Relaxed structures: Fm-3m Al(111) on C2/m Y2Si2O7(010)

14 cells of Al(111) on 3 of Y2Si2O7(010), with [1-21] along [001]; the film is strained by +2.9% and −3.4% in the plane and +0.6% along its normal. The learned potential PET-MAD placed the film on the substrate, for up to three pairs of terminations. DFT then relaxed up to 6 Å on each side of the interface, with the rest of the substrate held and the rest of the film rigid, and the same atoms of each slab alone.

The interface (Al84O105Si30Y30), relaxed in r2SCAN+rVV10:
249
Lattice="4.7177 0 0 0.5224 20.1975 0 0 0 50.4" pbc="T T F"
O 0.862 1.823 7.618
Y 4.017 3.368 7.566
O 2.453 4.914 7.616
O 4.181 8.555 7.618
Y 2.618 10.1 7.566
O 1.054 11.646 7.616
O 2.782 15.288 7.618
Y 1.22 16.833 7.566
O 4.374 18.379 7.616
O 2.356 0 8.99
Si 1.636 1.46 8.986
Si 1.68 5.273 8.986
O 0.958 6.732 8.99
Si 0.238 8.193 8.986
Si 5 12.006 8.986
O 4.277 13.465 8.99
Si 3.557 14.925 8.986
Si 3.601 18.738 8.986
O 2.899 2.505 9.143
O 0.418 4.228 9.143
O 1.501 9.237 9.143
O 3.737 10.961 9.143
O 4.82 15.97 9.143
O 2.339 17.693 9.143
O 0.706 1.572 10.339
O 2.613 5.163 10.338
O 4.025 8.304 10.339
O 1.214 11.896 10.338
O 2.627 15.037 10.339
O 4.534 18.628 10.338
Y 4.017 3.368 10.867
Y 2.619 10.1 10.867
Y 1.22 16.833 10.867
Y 0 0.002 11.777
Y 3.319 6.734 11.777
Y 1.921 13.467 11.777
O 3.301 1.765 12.224
O 4.735 4.969 12.224
O 1.902 8.497 12.224
O 3.337 11.701 12.224
O 0.504 15.23 12.224
O 1.938 18.434 12.224
O 1.175 0.807 13.554
Si 2.374 1.897 13.554
O 1.66 3.366 13.554
Si 0.945 4.835 13.554
O 2.145 5.925 13.554
O 4.494 7.54 13.554
Si 0.976 8.63 13.554
O 0.261 10.099 13.554
Si 4.264 11.568 13.554
O 0.746 12.658 13.554
O 3.095 14.272 13.554
Si 4.295 15.362 13.554
O 3.58 16.831 13.554
Si 2.866 18.3 13.554
O 4.065 19.39 13.554
O 3.298 1.777 14.893
O 4.739 4.956 14.893
O 1.9 8.509 14.893
O 3.34 11.688 14.893
O 0.502 15.242 14.893
O 1.942 18.421 14.893
Y 0 0 15.292
Y 3.319 6.732 15.292
Y 1.921 13.465 15.292
Y 4.019 3.366 16.297
Y 2.62 10.099 16.297
Y 1.222 16.831 16.297
O 0.72 1.589 16.696
O 2.599 5.143 16.696
O 4.039 8.322 16.696
O 1.201 11.876 16.696
O 2.641 15.055 16.696
O 4.52 18.608 16.696
O 2.359 0 18.036
Si 1.644 1.469 18.036
O 2.844 2.559 18.036
O 0.475 4.174 18.036
Si 1.675 5.263 18.036
O 0.96 6.732 18.036
Si 0.246 8.202 18.036
O 1.445 9.291 18.036
O 3.795 10.906 18.036
Si 4.994 11.996 18.036
O 4.28 13.465 18.036
Si 3.565 14.934 18.036
O 4.765 16.024 18.036
O 2.396 17.639 18.036
Si 3.596 18.728 18.036
O 0.72 1.589 19.376
O 2.599 5.143 19.376
O 4.039 8.322 19.376
O 1.201 11.876 19.376
O 2.641 15.055 19.376
O 4.52 18.608 19.376
Y 4.019 3.366 19.775
Y 2.62 10.099 19.775
Y 1.222 16.831 19.775
Y 0 0 20.779
Y 3.319 6.732 20.779
Y 1.921 13.465 20.779
O 3.298 1.777 21.178
O 4.739 4.956 21.178
O 1.9 8.509 21.178
O 3.34 11.688 21.178
O 0.502 15.242 21.178
O 1.942 18.421 21.178
O 1.175 0.807 22.518
Si 2.374 1.897 22.518
O 1.66 3.366 22.518
Si 0.945 4.835 22.518
O 2.145 5.925 22.518
O 4.494 7.54 22.518
Si 0.976 8.63 22.518
O 0.261 10.099 22.518
Si 4.264 11.568 22.518
O 0.746 12.658 22.518
O 3.095 14.272 22.518
Si 4.295 15.362 22.518
O 3.58 16.831 22.518
Si 2.866 18.3 22.518
O 4.065 19.39 22.518
O 4.735 4.972 23.846
O 3.337 11.684 23.848
O 3.296 1.765 23.853
O 1.894 8.493 23.858
O 0.494 15.233 23.855
O 1.941 18.427 23.857
Y 0.003 0.011 24.273
Y 3.327 6.741 24.282
Y 1.924 13.451 24.263
Y 4.003 3.393 25.223
Y 2.621 10.08 25.241
Y 1.194 16.831 25.226
O 0.701 1.657 25.647
O 2.58 5.135 25.63
O 1.187 11.796 25.566
O 2.616 15.13 25.624
O 4.504 18.558 25.658
O 4.004 8.315 25.77
O 4.297 13.486 26.663
O 2.799 20.166 26.729
Si 1.67 1.464 26.935
Si 4.997 12.026 26.906
Si 3.583 14.917 26.908
Si 3.519 18.732 26.937
O 2.919 2.486 26.98
O 0.469 4.182 26.956
Si 1.689 5.27 27.004
O 0.964 6.728 26.973
O 1.465 9.281 27.032
O 3.763 10.964 26.954
O 4.762 16.026 27.016
O 2.329 17.633 27.026
Si 0.263 8.185 27.075
O 1.147 11.937 28.242
O 2.579 5.031 28.31
O 2.71 14.977 28.292
O 0.868 1.574 28.359
O 4.345 18.675 28.352
O 4.159 8.39 28.489
Y 4.005 3.476 28.65
Y 2.524 10.36 28.637
Y 1.175 16.821 28.732
Al 1.353 1.079 30.047
Al 3.124 14.478 29.981
Al 3.751 19.257 29.995
Al 4.326 8.024 30.261
Al 1.88 6.595 31.213
Al 1.746 3.682 31.275
Al 4.199 5.223 31.331
Al 4.464 10.781 31.324
Al 2.147 12.344 31.329
Al 0.794 14.996 31.305
Al 3.295 16.826 31.302
Al 3.9 1.933 31.381
Al 2.044 9.276 31.444
Al 1.155 18.538 31.379
Al 1.489 16.67 33.531
Al 1.097 2.231 33.557
Al 3.482 3.676 33.587
Al 1.153 5.14 33.586
Al 3.553 6.592 33.593
Al 1.226 7.957 33.619
Al 3.679 9.433 33.62
Al 1.339 10.886 33.614
Al 3.742 12.345 33.58
Al 1.413 13.771 33.623
Al 3.802 15.213 33.555
Al 3.899 18.154 33.591
Al 3.405 0.772 33.662
Al 1.577 19.617 33.679
Al 0.326 0.801 35.924
Al 2.722 2.244 35.924
Al 0.401 3.687 35.924
Al 2.797 5.129 35.924
Al 0.475 6.572 35.924
Al 2.872 8.015 35.924
Al 0.55 9.457 35.924
Al 2.946 10.9 35.924
Al 0.625 12.343 35.924
Al 3.021 13.786 35.924
Al 0.699 15.228 35.924
Al 3.095 16.671 35.924
Al 0.774 18.113 35.924
Al 3.17 19.556 35.924
Al 1.899 0.801 38.234
Al 4.295 2.244 38.234
Al 1.973 3.687 38.234
Al 4.37 5.129 38.234
Al 2.048 6.572 38.234
Al 4.444 8.015 38.234
Al 2.123 9.457 38.234
Al 4.519 10.9 38.234
Al 2.197 12.343 38.234
Al 4.593 13.786 38.234
Al 2.272 15.228 38.234
Al 4.668 16.671 38.234
Al 2.346 18.113 38.234
Al 4.743 19.556 38.234
Al 3.513 0.815 40.534
Al 1.192 2.257 40.534
Al 3.588 3.7 40.534
Al 1.266 5.143 40.534
Al 3.663 6.586 40.534
Al 1.341 8.028 40.534
Al 3.737 9.471 40.534
Al 1.416 10.914 40.534
Al 3.812 12.356 40.534
Al 1.49 13.799 40.534
Al 3.886 15.242 40.534
Al 1.565 16.684 40.534
Al 3.961 18.127 40.534
Al 1.64 19.57 40.534
Al 0.387 0.82 42.858
Al 2.783 2.263 42.858
Al 0.462 3.706 42.858
Al 2.858 5.148 42.858
Al 0.536 6.591 42.858
Al 2.933 8.034 42.858
Al 0.611 9.476 42.858
Al 3.007 10.919 42.858
Al 0.686 12.362 42.858
Al 3.082 13.804 42.858
Al 0.76 15.247 42.858
Al 3.156 16.69 42.858
Al 0.835 18.132 42.858
Al 3.231 19.575 42.858

The strained slab of Fm-3m Al(111) alone (Al84), relaxed in r2SCAN+rVV10:
84
Lattice="4.7177 0 0 0.5224 20.1975 0 0 0 25.6" pbc="T T F"
Al 1.855 0.783 7.024
Al 4.252 2.225 7.021
Al 1.931 3.668 7.022
Al 4.328 5.11 7.022
Al 2.006 6.553 7.023
Al 4.402 7.996 7.023
Al 2.08 9.439 7.022
Al 4.476 10.882 7.023
Al 2.154 12.324 7.023
Al 4.55 13.767 7.021
Al 2.229 15.21 7.022
Al 4.625 16.652 7.021
Al 2.303 18.095 7.021
Al 4.699 19.538 7.024
Al 3.451 0.799 9.348
Al 1.13 2.242 9.346
Al 3.526 3.684 9.346
Al 1.205 5.127 9.346
Al 3.601 6.569 9.346
Al 1.279 8.012 9.346
Al 3.675 9.455 9.346
Al 1.354 10.898 9.346
Al 3.75 12.341 9.346
Al 1.428 13.784 9.347
Al 3.824 15.226 9.347
Al 1.503 16.668 9.346
Al 3.899 18.111 9.346
Al 1.577 19.554 9.347
Al 0.341 0.817 11.645
Al 2.738 2.26 11.645
Al 0.416 3.703 11.645
Al 2.812 5.145 11.645
Al 0.491 6.588 11.645
Al 2.887 8.031 11.645
Al 0.565 9.473 11.645
Al 2.962 10.916 11.645
Al 0.64 12.359 11.645
Al 3.036 13.802 11.645
Al 0.715 15.244 11.645
Al 3.111 16.687 11.645
Al 0.789 18.13 11.645
Al 3.185 19.572 11.645
Al 1.914 0.817 13.955
Al 4.31 2.26 13.955
Al 1.989 3.703 13.955
Al 4.385 5.145 13.955
Al 2.063 6.588 13.955
Al 4.459 8.031 13.955
Al 2.138 9.473 13.955
Al 4.534 10.916 13.955
Al 2.212 12.359 13.955
Al 4.609 13.802 13.955
Al 2.287 15.244 13.955
Al 4.683 16.687 13.955
Al 2.362 18.13 13.955
Al 4.758 19.572 13.955
Al 3.529 0.831 16.255
Al 1.207 2.273 16.255
Al 3.603 3.716 16.255
Al 1.282 5.159 16.255
Al 3.678 6.602 16.255
Al 1.356 8.044 16.255
Al 3.752 9.487 16.255
Al 1.431 10.93 16.255
Al 3.827 12.372 16.255
Al 1.506 13.815 16.255
Al 3.902 15.258 16.255
Al 1.58 16.7 16.255
Al 3.976 18.143 16.255
Al 1.655 19.586 16.255
Al 0.403 0.836 18.579
Al 2.799 2.279 18.579
Al 0.477 3.722 18.579
Al 2.873 5.164 18.579
Al 0.552 6.607 18.579
Al 2.948 8.05 18.579
Al 0.626 9.492 18.579
Al 3.022 10.935 18.579
Al 0.701 12.378 18.579
Al 3.097 13.82 18.579
Al 0.776 15.263 18.579
Al 3.172 16.706 18.579
Al 0.85 18.148 18.579
Al 3.246 19.591 18.579
